Relaxed structures from a DFT study of AlCl2I adsorbed on Al/Rh-terminated RhAl(110)

They can include metastable forms and reference structures, such as a clean host or a free molecule. Learned potentials proposed many of the starting structures, and made any amorphous part.

A slab (Al33Cl2IRh32), relaxed in rev-vdW-DF2 with the first 32 atoms held:
68
Lattice="10.3569 0 0 -3.4523 9.7646 0 0 0 22.5" pbc="T T F"
Rh 0.863 1.221 6
Al 3.452 1.221 6
Rh 6.042 1.221 6
Al 8.631 1.221 6
Al 0 3.662 6
Rh 2.589 3.662 6
Al 5.178 3.662 6
Rh 7.768 3.662 6
Rh -0.863 6.103 6
Al 1.726 6.103 6
Rh 4.315 6.103 6
Al 6.905 6.103 6
Al -1.726 8.544 6
Rh 0.863 8.544 6
Al 3.452 8.544 6
Rh 6.042 8.544 6
Al 0 0 8.114
Rh 2.589 0 8.114
Al 5.178 0 8.114
Rh 7.768 0 8.114
Rh -0.863 2.441 8.114
Al 1.726 2.441 8.114
Rh 4.315 2.441 8.114
Al 6.905 2.441 8.114
Al -1.726 4.882 8.114
Rh 0.863 4.882 8.114
Al 3.452 4.882 8.114
Rh 6.042 4.882 8.114
Rh -2.589 7.324 8.114
Al 0 7.324 8.114
Rh 2.589 7.324 8.114
Al 5.179 7.324 8.114
Rh 0.855 1.225 10.185
Al 3.454 1.239 10.238
Rh 6.049 1.216 10.182
Al -0.013 3.643 10.228
Rh 2.568 3.671 10.184
Al 5.171 3.659 10.24
Rh 7.762 3.657 10.178
Rh -0.865 6.106 10.194
Rh 4.298 6.118 10.206
Al -1.725 8.549 10.242
Rh 0.882 8.536 10.2
Rh 6.056 8.534 10.204
Al 8.63 1.222 10.254
Al 1.737 6.109 10.258
Al 6.905 6.102 10.26
Al 3.458 8.549 10.262
Rh 2.588 0.045 12.218
Rh 6.03 4.866 12.245
Rh 7.772 0.005 12.259
Rh 4.32 2.449 12.25
Rh -0.86 2.452 12.262
Rh 0.846 4.88 12.284
Rh 7.742 7.375 12.297
Al -0.008 0.047 12.414
Al 5.171 0.042 12.409
Al 3.443 4.84 12.436
Al 8.618 4.86 12.354
Al -0.007 7.344 12.351
Rh 2.58 7.335 12.351
Al 5.181 7.304 12.408
Al 6.896 2.438 12.454
Al 1.74 2.481 12.494
Al 0.586 5.471 14.596
Cl -1.15 7.237 14.597
I 2.588 7.244 15.125
Cl 0.195 4.423 16.394

A slab (Al33Cl2IRh32), relaxed in rev-vdW-DF2 with the first 32 atoms held:
68
Lattice="10.3569 0 0 -3.4523 9.7646 0 0 0 22.5" pbc="T T F"
Rh 0.863 1.221 6
Al 3.452 1.221 6
Rh 6.042 1.221 6
Al 8.631 1.221 6
Al 0 3.662 6
Rh 2.589 3.662 6
Al 5.178 3.662 6
Rh 7.768 3.662 6
Rh -0.863 6.103 6
Al 1.726 6.103 6
Rh 4.315 6.103 6
Al 6.905 6.103 6
Al -1.726 8.544 6
Rh 0.863 8.544 6
Al 3.452 8.544 6
Rh 6.042 8.544 6
Al 0 0 8.114
Rh 2.589 0 8.114
Al 5.178 0 8.114
Rh 7.768 0 8.114
Rh -0.863 2.441 8.114
Al 1.726 2.441 8.114
Rh 4.315 2.441 8.114
Al 6.905 2.441 8.114
Al -1.726 4.882 8.114
Rh 0.863 4.882 8.114
Al 3.452 4.882 8.114
Rh 6.042 4.882 8.114
Rh -2.589 7.324 8.114
Al 0 7.324 8.114
Rh 2.589 7.324 8.114
Al 5.179 7.324 8.114
Rh 0.877 1.206 10.201
Rh 6.026 1.237 10.184
Al 8.614 1.212 10.238
Al -0.004 3.659 10.241
Rh 2.586 3.663 10.194
Al 5.192 3.68 10.228
Rh 7.761 3.667 10.184
Rh -0.849 6.093 10.203
Rh 4.318 6.11 10.178
Rh 6.049 8.538 10.182
Rh 0.843 8.555 10.206
Al 3.452 8.552 10.24
Al 3.45 1.208 10.258
Al 1.727 6.103 10.26
Al 6.903 6.103 10.254
Al -1.729 8.537 10.262
Rh 9.451 2.427 12.217
Rh 2.6 7.34 12.245
Rh 4.31 9.758 12.25
Rh 4.312 2.456 12.284
Rh 0.806 4.89 12.296
Rh 6.032 4.875 12.262
Rh 7.764 7.317 12.258
Rh 2.575 0.004 12.35
Al 5.215 0.023 12.436
Al 1.707 2.442 12.351
Al 3.469 4.901 12.355
Al 8.583 4.874 12.412
Al 0.019 7.327 12.408
Al 6.863 9.758 12.407
Al 6.873 2.415 12.493
Al 5.179 7.332 12.454
Al 3.668 2.494 14.596
Cl 1.424 3.558 14.589
I 2.646 0.025 15.125
Cl 4.522 3.211 16.395

A slab (Al33Cl2IRh32), relaxed in rev-vdW-DF2 with the first 32 atoms held:
68
Lattice="10.3569 0 0 -3.4523 9.7646 0 0 0 22.5" pbc="T T F"
Rh 0.863 1.221 6
Al 3.452 1.221 6
Rh 6.042 1.221 6
Al 8.631 1.221 6
Al 0 3.662 6
Rh 2.589 3.662 6
Al 5.178 3.662 6
Rh 7.768 3.662 6
Rh -0.863 6.103 6
Al 1.726 6.103 6
Rh 4.315 6.103 6
Al 6.905 6.103 6
Al -1.726 8.544 6
Rh 0.863 8.544 6
Al 3.452 8.544 6
Rh 6.042 8.544 6
Al 0 0 8.114
Rh 2.589 0 8.114
Al 5.178 0 8.114
Rh 7.768 0 8.114
Rh -0.863 2.441 8.114
Al 1.726 2.441 8.114
Rh 4.315 2.441 8.114
Al 6.905 2.441 8.114
Al -1.726 4.882 8.114
Rh 0.863 4.882 8.114
Al 3.452 4.882 8.114
Rh 6.042 4.882 8.114
Rh -2.589 7.324 8.114
Al 0 7.324 8.114
Rh 2.589 7.324 8.114
Al 5.179 7.324 8.114
Rh 0.841 1.233 10.201
Al 3.457 1.218 10.239
Rh 6.053 1.212 10.187
Al -0.008 3.65 10.243
Rh 7.784 3.648 10.2
Rh 2.587 3.663 10.173
Al 5.176 3.659 10.24
Rh -0.854 6.102 10.185
Al 1.744 6.133 10.226
Rh 4.315 6.103 10.184
Al 6.902 6.104 10.237
Al -1.724 8.539 10.245
Rh 0.86 8.541 10.193
Rh 6.031 8.551 10.188
Al 8.63 1.22 10.274
Al 3.447 8.54 10.257
Rh 4.329 2.434 12.242
Rh 0.901 4.917 12.231
Rh 6.038 4.873 12.236
Rh 7.757 7.325 12.237
Rh -0.862 9.758 12.237
Rh 2.575 7.312 12.264
Rh 4.312 9.756 12.27
Al 6.899 2.446 12.411
Rh -0.823 2.468 12.355
Al 1.777 2.45 12.409
Al -1.735 4.916 12.388
Al 5.163 7.299 12.436
Al 1.712 9.745 12.438
Al -3.442 9.761 12.41
Al 3.455 4.862 12.477
Al -0.029 7.314 12.661
Al 0.967 5.176 14.625
I -0.767 3.036 15.076
Cl -0.144 7.031 15.232
Cl 2.589 4.851 15.97

A slab (Al33Cl2IRh32), relaxed in rev-vdW-DF2 with the first 32 atoms held:
68
Lattice="10.3569 0 0 -3.4523 9.7646 0 0 0 22.5" pbc="T T F"
Rh 0.863 1.221 6
Al 3.452 1.221 6
Rh 6.042 1.221 6
Al 8.631 1.221 6
Al 0 3.662 6
Rh 2.589 3.662 6
Al 5.178 3.662 6
Rh 7.768 3.662 6
Rh -0.863 6.103 6
Al 1.726 6.103 6
Rh 4.315 6.103 6
Al 6.905 6.103 6
Al -1.726 8.544 6
Rh 0.863 8.544 6
Al 3.452 8.544 6
Rh 6.042 8.544 6
Al 0 0 8.114
Rh 2.589 0 8.114
Al 5.178 0 8.114
Rh 7.768 0 8.114
Rh -0.863 2.441 8.114
Al 1.726 2.441 8.114
Rh 4.315 2.441 8.114
Al 6.905 2.441 8.114
Al -1.726 4.882 8.114
Rh 0.863 4.882 8.114
Al 3.452 4.882 8.114
Rh 6.042 4.882 8.114
Rh -2.589 7.324 8.114
Al 0 7.324 8.114
Rh 2.589 7.324 8.114
Al 5.179 7.324 8.114
Rh 0.872 1.22 10.185
Rh 6.041 1.221 10.184
Al 8.629 1.222 10.237
Al 3.47 1.251 10.226
Al 0.002 3.657 10.245
Rh 2.587 3.659 10.193
Rh 7.757 3.669 10.188
Rh -0.885 6.116 10.201
Al 1.73 6.101 10.239
Rh 4.326 6.094 10.187
Al -1.734 8.532 10.243
Rh 0.861 8.545 10.173
Al 3.45 8.542 10.24
Rh 6.058 8.53 10.2
Al 5.174 3.658 10.257
Al 6.904 6.103 10.274
Rh 2.627 0.035 12.231
Rh 9.483 2.443 12.237
Rh 0.864 4.876 12.237
Rh 2.602 7.316 12.242
Rh 4.311 9.756 12.236
Rh 4.301 2.43 12.264
Rh 6.037 4.874 12.271
Al -0.009 0.034 12.389
Al 6.889 2.417 12.437
Al -1.716 4.879 12.411
Al 3.437 4.863 12.438
Al 0.05 7.333 12.409
Al 5.172 7.329 12.411
Rh -2.549 7.35 12.354
Al 1.728 9.744 12.478
Al 1.697 2.432 12.661
Al 2.691 0.295 14.623
I -2.502 7.925 15.074
Cl 1.582 2.145 15.236
Cl 0.863 9.729 15.967

A slab (Al33Cl2IRh32), relaxed in rev-vdW-DF2 with the first 32 atoms held:
68
Lattice="10.3569 0 0 -3.4523 9.7646 0 0 0 22.5" pbc="T T F"
Rh 0.863 1.221 6
Al 3.452 1.221 6
Rh 6.042 1.221 6
Al 8.631 1.221 6
Al 0 3.662 6
Rh 2.589 3.662 6
Al 5.178 3.662 6
Rh 7.768 3.662 6
Rh -0.863 6.103 6
Al 1.726 6.103 6
Rh 4.315 6.103 6
Al 6.905 6.103 6
Al -1.726 8.544 6
Rh 0.863 8.544 6
Al 3.452 8.544 6
Rh 6.042 8.544 6
Al 0 0 8.114
Rh 2.589 0 8.114
Al 5.178 0 8.114
Rh 7.768 0 8.114
Rh -0.863 2.441 8.114
Al 1.726 2.441 8.114
Rh 4.315 2.441 8.114
Al 6.905 2.441 8.114
Al -1.726 4.882 8.114
Rh 0.863 4.882 8.114
Al 3.452 4.882 8.114
Rh 6.042 4.882 8.114
Rh -2.589 7.324 8.114
Al 0 7.324 8.114
Rh 2.589 7.324 8.114
Al 5.179 7.324 8.114
Rh 0.852 1.231 10.199
Al 3.457 1.222 10.241
Rh 6.053 1.206 10.19
Rh 2.589 3.665 10.177
Rh 7.774 3.654 10.205
Rh -0.866 6.113 10.186
Al 1.729 6.107 10.239
Rh 4.328 6.095 10.199
Al 6.904 6.104 10.247
Rh 0.856 8.547 10.185
Al 3.432 8.53 10.234
Rh 6.032 8.541 10.197
Al 8.643 1.234 10.251
Al 0.009 3.66 10.26
Al 5.175 3.659 10.263
Al -1.723 8.544 10.26
Rh 0.888 4.897 12.247
Rh 2.582 7.322 12.245
Rh 2.601 0.016 12.255
Rh 7.788 0.022 12.302
Rh -0.86 2.431 12.339
Rh 4.298 2.433 12.253
Rh 6.106 4.892 12.302
Rh 7.779 7.263 12.298
Al 6.848 2.435 12.381
Al 1.744 2.452 12.418
Al -1.658 4.86 12.352
Al 3.47 4.882 12.422
Al 0.008 7.34 12.448
Al 5.113 7.37 12.422
Al -3.42 9.714 12.356
Al 5.191 0.001 12.467
Al 8.141 0.509 14.577
I 6.621 6.322 14.655
Cl 9.39 2.299 15.002
Cl 4.094 9.439 16.424

A slab (Al33Cl2IRh32), relaxed in rev-vdW-DF2 with the first 32 atoms held:
68
Lattice="10.3569 0 0 -3.4523 9.7646 0 0 0 22.5" pbc="T T F"
Rh 0.863 1.221 6
Al 3.452 1.221 6
Rh 6.042 1.221 6
Al 8.631 1.221 6
Al 0 3.662 6
Rh 2.589 3.662 6
Al 5.178 3.662 6
Rh 7.768 3.662 6
Rh -0.863 6.103 6
Al 1.726 6.103 6
Rh 4.315 6.103 6
Al 6.905 6.103 6
Al -1.726 8.544 6
Rh 0.863 8.544 6
Al 3.452 8.544 6
Rh 6.042 8.544 6
Al 0 0 8.114
Rh 2.589 0 8.114
Al 5.178 0 8.114
Rh 7.768 0 8.114
Rh -0.863 2.441 8.114
Al 1.726 2.441 8.114
Rh 4.315 2.441 8.114
Al 6.905 2.441 8.114
Al -1.726 4.882 8.114
Rh 0.863 4.882 8.114
Al 3.452 4.882 8.114
Rh 6.042 4.882 8.114
Rh -2.589 7.324 8.114
Al 0 7.324 8.114
Rh 2.589 7.324 8.114
Al 5.179 7.324 8.114
Rh 0.876 1.212 10.175
Rh 6.027 1.23 10.223
Al 8.644 1.222 10.229
Al -0.007 3.66 10.232
Rh 2.603 3.653 10.203
Rh 7.744 3.674 10.19
Rh -0.874 6.107 10.186
Al 1.717 6.112 10.231
Rh 4.334 6.091 10.181
Al -1.734 8.534 10.235
Al 3.452 8.542 10.233
Rh 6.049 8.537 10.184
Rh 0.853 8.559 10.191
Al 3.462 1.232 10.281
Al 5.173 3.652 10.257
Al 6.906 6.106 10.261
Rh 7.796 -0.001 12.226
Rh -0.867 2.451 12.224
Rh 0.839 4.898 12.237
Rh 2.589 7.315 12.219
Rh 2.591 0.018 12.291
Rh 5.975 4.864 12.294
Rh -2.581 7.342 12.265
Al 6.967 2.403 12.419
Al 1.672 2.459 12.42
Rh 4.286 2.456 12.406
Al 3.378 4.915 12.398
Al 8.622 4.878 12.411
Al 5.174 7.329 12.401
Al 0.026 0.033 12.48
Al 0.003 7.353 12.46
Al 1.776 9.719 12.524
Al 3.29 0.871 14.425
I 5.485 3.627 14.691
Cl 1.682 9.61 15.157
Cl 2.223 1.731 16.047
